Relaxed surfaces of Mg3Al14O24 (Cm)

Miller indices refer to the conventional cell with roughly a = 18.8 Å, b = 5.7 Å, c = 8.1 Å, beta = 114.6°. A slab's termination, or an adsorbate's site, needn't be the most stable one. Unless it was free, the lattice is the bulk crystal's, which may come from another functional.

A (001) slab (28 Al, 6 Mg and 48 O atoms), relaxed in r2SCAN+rVV10 with the first 28 atoms held:
82
Lattice="5.6703 0 0 2.8351 9.2685 0 0 0 27.8128" pbc="T T F"
Al 5.67 6.641 11.467
O 4.413 5.352 11.928
O 6.928 5.352 11.928
O 2.835 0.673 12.037
O 5.67 0.504 12.108
Al 2.835 2.458 12.389
Al 5.67 4.008 12.672
Al 4.207 8.827 12.761
Al 7.133 8.827 12.761
Mg 2.835 5.728 12.995
O 5.67 7.603 13.037
O 1.427 2.981 13.277
O 4.244 2.981 13.277
O 2.835 7.632 13.377
O 5.67 4.725 14.436
O 1.432 0.123 14.524
O 4.239 0.123 14.524
O 2.835 4.808 14.682
Mg 5.67 6.665 14.776
Al 1.391 3.58 15.05
Al 4.279 3.58 15.05
Al 2.835 8.37 15.116
Al 2.835 0.658 15.397
O 2.835 2.424 15.7
O 5.67 2.541 15.763
O 4.085 7.076 15.873
O 7.256 7.076 15.873
Al 2.835 5.729 16.287
O 5.67 1.369 7.234
O 4.261 5.938 7.225
O 7.08 5.938 7.225
O 2.835 1.378 7.387
Mg 5.67 3.341 7.505
Al 1.37 0.388 7.916
Al 4.3 0.388 7.916
Al 2.835 5.213 7.888
Al 5.67 6.535 7.99
O 5.67 8.354 8.35
O 2.835 8.485 8.46
O 1.596 3.729 8.575
O 4.074 3.729 8.575
Al 2.835 2.422 8.97
O 1.598 1.113 9.593
O 4.072 1.113 9.593
O 2.835 5.762 9.71
O 5.67 5.762 9.712
Al 2.835 7.558 9.961
Al 5.67 9.168 10.245
Al 1.4 4.541 10.255
Al 4.271 4.541 10.255
Mg 5.67 1.566 10.581
O 2.835 3.34 10.79
O 5.67 3.453 10.86
O 4.367 7.928 10.858
O 6.974 7.928 10.858
O 1.579 4.422 16.817
O 4.091 4.422 16.817
O 2.835 9.07 16.941
O 5.67 9.092 16.999
Al 5.67 1.574 17.2
Al 2.835 3.277 17.508
Al 4.256 7.843 17.547
Al 7.085 7.843 17.547
Mg 5.67 4.817 17.885
O 1.522 1.989 18.115
O 4.148 1.989 18.115
O 2.835 6.656 18.06
O 5.67 6.742 18.088
Al 2.835 0.668 18.776
O 4.42 8.691 19.198
O 6.92 8.691 19.198
O 2.835 4.018 19.354
O 5.67 3.828 19.556
Al 2.835 5.834 19.763
Al 1.325 2.658 19.894
Al 4.345 2.658 19.894
Al 5.67 7.199 19.875
O 2.835 1.729 20.316
Mg 2.835 8.838 20.33
O 5.67 1.567 20.528
O 4.212 6.518 20.546
O 7.128 6.518 20.546

A (010) slab (56 Al, 12 Mg and 96 O atoms), relaxed in r2SCAN+rVV10:
164
Lattice="8.0027 0 0 0.2844 16.8536 0 0 0 25.9961" pbc="T T F"
O 1.406 11.12 7.255
O 1.025 14.299 7.32
O 1.363 0.925 7.37
O 4.893 11.338 7.403
O 5.549 14.128 7.463
O 4.709 0.178 7.553
Al 3.083 11.288 7.577
Al 2.934 0.32 7.684
Al 7.352 14.128 7.652
Mg 1.56 2.748 8.495
O 2.021 4.709 8.487
Mg 0.074 0.107 8.63
O 3.581 6.854 8.622
Al 0.281 11.19 8.6
Al 5.202 12.745 8.634
O 7.29 4.038 8.734
O 3.396 9.932 8.713
O 7.083 9.864 8.669
O 3.195 12.729 8.724
Al 2.109 14.2 8.683
Al 5.254 15.535 8.681
O 3.234 15.62 8.708
O 7.122 6.862 8.751
Mg 2.4 8.335 8.802
Al 5.263 10.067 8.756
O 7.204 12.679 8.755
O 6.799 1.464 8.924
Al 0.318 5.363 8.856
O 7.124 15.402 8.895
Al 5.053 1.382 9.005
O 3.186 1.5 9.033
Al 5.313 6.808 9.023
O 5.363 8.47 9.788
Al 3.043 5.535 9.901
Al 7.252 8.455 9.921
O 5.036 11.383 9.962
O 5.254 14.088 10.032
Al 6.993 2.871 10.055
O 1.3 11.12 10.055
O 5.097 16.762 10.119
O 5.123 2.746 10.228
O 4.987 5.575 10.207
O 1.053 8.368 10.166
O 1.18 14.267 10.168
Al 3.003 0.103 10.323
Al 3.118 11.418 10.26
Al 7.342 14.086 10.329
O 1.174 0.071 10.389
O 0.917 2.813 10.378
O 1.073 5.661 10.442
O 7.262 9.693 11.417
O 2.987 4.284 11.506
O 2.974 6.867 11.465
O 7.138 7.134 11.51
Mg 4.167 8.434 11.514
Al 1.123 9.976 11.514
O 3.041 10.057 11.526
Mg 6.202 11.326 11.539
Mg 6.008 0.092 11.646
Al 0.959 1.464 11.637
Al 4.068 2.829 11.617
Al 1.046 4.2 11.62
O 7.108 4.206 11.624
Al 6.089 5.646 11.586
Al 1.129 7.062 11.57
O 3.312 12.617 11.598
O 7.179 12.916 11.646
Al 4.298 14.064 11.574
Al 1.31 15.435 11.621
O 3.001 1.359 11.732
O 7.134 1.626 11.674
O 7.426 15.387 11.676
O 3.257 15.556 11.65
O 1.008 8.454 12.738
O 1.162 0.077 12.909
O 0.929 2.867 12.888
Al 3.213 5.624 12.948
O 1.149 5.683 12.919
Al 7.135 8.488 12.85
O 1.227 11.154 12.947
O 5.086 2.727 13.049
Al 6.957 2.907 13.016
O 5.049 5.827 12.953
Al 3.098 11.334 12.98
Al 7.357 14.051 13.048
O 1.189 14.254 13.043
Al 2.992 0.061 13.146
O 5.306 8.504 13.088
O 5.072 11.294 13.108
O 5.292 14.11 13.077
O 4.868 0.028 13.258
O 3.036 4.489 14.35
O 3.283 6.96 14.32
O 7.116 7.129 14.346
O 7.145 9.786 14.264
O 3.275 10.053 14.322
O 7.171 4.19 14.398
Al 0.154 5.637 14.422
Al 5.169 7.008 14.375
Mg 2.149 8.519 14.35
Al 5.102 9.89 14.359
Al 0.209 11.256 14.38
O 3.249 12.632 14.373
Al 5.19 12.627 14.376
Al 2.23 14.073 14.41
Al 5.272 15.489 14.426
Mg 0.023 0.007 14.482
Al 4.982 1.549 14.482
O 6.9 1.63 14.47
Mg 2.059 2.899 14.457
O 7.131 12.711 14.49
O 7.117 15.294 14.531
O 3.278 15.561 14.486
O 3.118 1.267 14.579
O 5.318 8.497 15.607
O 5.061 11.24 15.618
O 5.216 14.088 15.554
Al 6.977 2.991 15.736
Al 3.199 5.66 15.667
Al 7.147 8.53 15.673
O 5.039 5.84 15.828
O 1.264 11.173 15.768
O 1.128 14.001 15.789
O 5.197 16.795 15.83
O 5.159 2.693 15.941
O 0.953 8.335 15.877
Al 3.134 11.298 15.941
O 0.892 2.956 16.034
O 1.11 5.661 15.964
Al 3.109 0.028 16.075
Al 7.187 13.962 16.095
O 1.22 0.044 16.208
Al 1.194 9.809 16.991
O 7.329 9.927 16.963
Al 1.454 15.234 16.973
O 2.98 6.975 17.101
O 2.94 9.891 17.072
Al 4.461 13.789 17.14
Al 1.119 1.64 17.24
O 3.061 4.252 17.241
O 3.263 15.288 17.245
Mg 6.544 16.762 17.194
O 2.939 1.437 17.327
O 7.255 1.505 17.283
O 7.055 4.302 17.273
Al 5.968 5.773 17.314
Al 1.111 7.109 17.316
O 7.093 7.193 17.288
O 3.431 12.465 17.262
Al 4.14 2.763 17.396
Al 1.058 4.318 17.362
Mg 4.217 8.533 17.366
O 7.725 15.28 17.374
Mg 5.704 11.175 17.501
O 6.164 13.136 17.509
Al 3.208 5.702 18.344
Al 7.078 8.747 18.312
Al 6.942 2.861 18.419
O 0.849 8.605 18.443
O 1.406 5.701 18.533
O 0.749 2.912 18.593
O 5.507 9.352 18.626
O 5.265 2.693 18.741
O 4.884 5.872 18.676

A (001) slab (42 Al, 9 Mg and 72 O atoms), relaxed in r2SCAN+rVV10 with the first 51 atoms held:
123
Lattice="5.6703 0 0 2.8351 9.2685 0 0 0 35.0888" pbc="T T F"
Mg 2.835 5.728 12.995
O 5.67 7.603 13.037
O 1.427 2.981 13.277
O 4.244 2.981 13.277
O 2.835 7.632 13.377
O 5.67 4.725 14.436
O 1.432 0.123 14.524
O 4.239 0.123 14.524
O 2.835 4.808 14.682
Mg 5.67 6.665 14.776
Al 1.391 3.58 15.05
Al 4.279 3.58 15.05
Al 2.835 8.37 15.116
Al 2.835 0.658 15.397
O 2.835 2.424 15.7
O 5.67 2.541 15.763
O 4.085 7.076 15.873
O 7.256 7.076 15.873
Al 2.835 5.729 16.287
O 1.59 4.426 16.807
O 4.08 4.426 16.807
O 2.835 9.081 16.954
O 5.67 9.089 16.996
Al 5.67 1.615 17.241
Al 2.835 3.241 17.496
Al 4.263 7.861 17.545
Al 7.078 7.861 17.545
Mg 5.67 4.863 17.812
O 1.534 1.98 18.138
O 4.136 1.98 18.138
O 2.835 6.66 18.068
O 5.67 6.773 18.137
Al 2.835 0.705 18.743
O 4.413 8.684 19.204
O 6.928 8.684 19.204
O 2.835 4.005 19.313
O 5.67 3.836 19.384
Al 2.835 5.79 19.665
Al 5.67 7.34 19.948
Al 1.372 2.891 20.037
Al 4.298 2.891 20.037
O 2.835 1.667 20.313
Mg 2.835 9.06 20.271
O 4.244 6.313 20.553
O 7.097 6.313 20.553
O 5.67 1.695 20.653
O 5.67 8.057 21.712
O 1.432 3.455 21.8
O 4.239 3.455 21.8
O 2.835 8.14 21.958
Mg 2.835 0.729 22.052
O 5.67 1.37 7.238
O 4.26 5.945 7.225
O 7.08 5.945 7.225
O 2.835 1.383 7.393
Mg 5.67 3.339 7.507
Al 1.371 0.391 7.922
Al 4.3 0.391 7.922
Al 2.835 5.219 7.888
Al 5.67 6.543 7.987
O 5.67 8.359 8.35
O 2.835 8.489 8.464
O 1.596 3.733 8.574
O 4.074 3.733 8.574
Al 2.835 2.426 8.969
O 1.597 1.119 9.6
O 4.073 1.119 9.6
O 2.835 5.765 9.711
O 5.67 5.764 9.71
Al 2.835 7.561 9.963
Al 1.4 4.543 10.253
Al 4.27 4.543 10.253
Al 5.67 9.176 10.256
Mg 5.67 1.565 10.6
O 2.835 3.348 10.787
O 5.67 3.457 10.86
O 4.368 7.93 10.857
O 6.972 7.93 10.857
Al 5.67 6.637 11.45
O 4.414 5.357 11.929
O 6.927 5.357 11.929
O 5.67 0.5 12.128
O 2.835 0.676 12.053
Al 2.835 2.471 12.381
Al 5.67 4.024 12.672
Al 4.209 8.826 12.771
Al 7.131 8.826 12.771
Al 4.278 6.916 22.323
Al 7.062 6.916 22.323
Al 5.67 2.42 22.382
Al 2.835 3.989 22.672
O 2.835 5.759 22.982
O 5.67 5.87 23.022
O 1.248 1.139 23.132
O 4.423 1.139 23.132
Al 2.835 9.068 23.575
O 4.092 7.756 24.093
O 7.249 7.756 24.093
O 5.67 3.13 24.212
O 2.835 3.154 24.27
Al 5.67 4.905 24.462
Al 1.422 1.909 24.812
Al 4.249 1.909 24.812
Al 2.835 6.607 24.779
Mg 5.67 8.147 25.162
O 5.67 0.72 25.326
O 2.835 0.806 25.352
O 4.15 5.318 25.385
O 7.19 5.318 25.385
Al 2.835 3.998 26.046
O 1.586 2.752 26.466
O 4.085 2.752 26.466
O 2.835 7.347 26.625
O 5.67 7.157 26.831
Al 2.835 9.163 27.033
Al 2.835 1.263 27.14
Al 4.346 5.986 27.165
Al 6.995 5.986 27.165
Mg 5.67 2.899 27.598
O 2.835 5.058 27.586
O 1.378 0.579 27.812
O 4.292 0.579 27.812
O 5.67 4.894 27.8
